Relaxed crystal structures

Yb2TlGe2 (P4/mbm), relaxed in r2SCAN:
{"group": "P4/mbm", "cell": {"a": 7.634, "c": 4.068}, "sites": [["Yb", "4g", 0.1806, 0.6806, 0], ["Tl", "2b", 0, 0, 0.5], ["Ge", "4h", 0.3865, 0.8865, 0.5]]}

Yb2InPb2 (P4/mbm), relaxed in r2SCAN:
{"group": "P4/mbm", "cell": {"a": 7.928, "c": 4.63}, "sites": [["Yb", "4g", 0.1679, 0.6679, 0], ["In", "2b", 0, 0, 0.5], ["Pb", "4h", 0.363, 0.863, 0.5]]}

Yb2InPb2 (Cmmm), relaxed in r2SCAN:
{"group": "Cmmm", "cell": {"a": 4.801, "b": 25.199, "c": 4.538}, "sites": [["In", "2a", 0, 0, 0], ["In", "2c", 0.5, 0, 0.5], ["Yb", "4i", 0, 0.4086, 0], ["Yb", "4i", 0, 0.2, 0], ["Pb", "4j", 0, 0.1006, 0.5], ["Pb", "4j", 0, 0.3015, 0.5]]}

Yb2InSn2 (Cmmm), relaxed in r2SCAN:
{"group": "Cmmm", "cell": {"a": 4.697, "b": 24.423, "c": 4.492}, "sites": [["In", "2a", 0, 0, 0], ["In", "2c", 0.5, 0, 0.5], ["Yb", "4i", 0, 0.4062, 0], ["Yb", "4i", 0, 0.2009, 0], ["Sn", "4j", 0, 0.102, 0.5], ["Sn", "4j", 0, 0.3015, 0.5]]}

Yb2InSn2 (P4bm), relaxed in r2SCAN:
{"group": "P4bm", "cell": {"a": 7.694, "c": 4.629}, "sites": [["Yb", "4c", 0.169, 0.669, 0], ["In", "2a", 0, 0, 0.3645], ["Sn", "4c", 0.3671, 0.8671, 0.5075]]}

Yb2GaGe2 (P4/mbm), relaxed in r2SCAN:
{"group": "P4/mbm", "cell": {"a": 6.987, "c": 4.333}, "sites": [["Yb", "4g", 0.1749, 0.6749, 0], ["Ga", "2b", 0, 0, 0.5], ["Ge", "4h", 0.3729, 0.8729, 0.5]]}

Yb2GaSi2 (P4/mbm), relaxed in r2SCAN:
{"group": "P4/mbm", "cell": {"a": 6.807, "c": 4.31}, "sites": [["Yb", "4g", 0.1757, 0.6757, 0], ["Ga", "2b", 0, 0, 0.5], ["Si", "4h", 0.3777, 0.8777, 0.5]]}

Yb2TlPb2 (Cmmm), relaxed in r2SCAN:
{"group": "Cmmm", "cell": {"a": 4.859, "b": 25.303, "c": 4.572}, "sites": [["Tl", "2a", 0, 0, 0], ["Tl", "2c", 0.5, 0, 0.5], ["Yb", "4i", 0, 0.4071, 0], ["Yb", "4i", 0, 0.2006, 0], ["Pb", "4j", 0, 0.1038, 0.5], ["Pb", "4j", 0, 0.3014, 0.5]]}
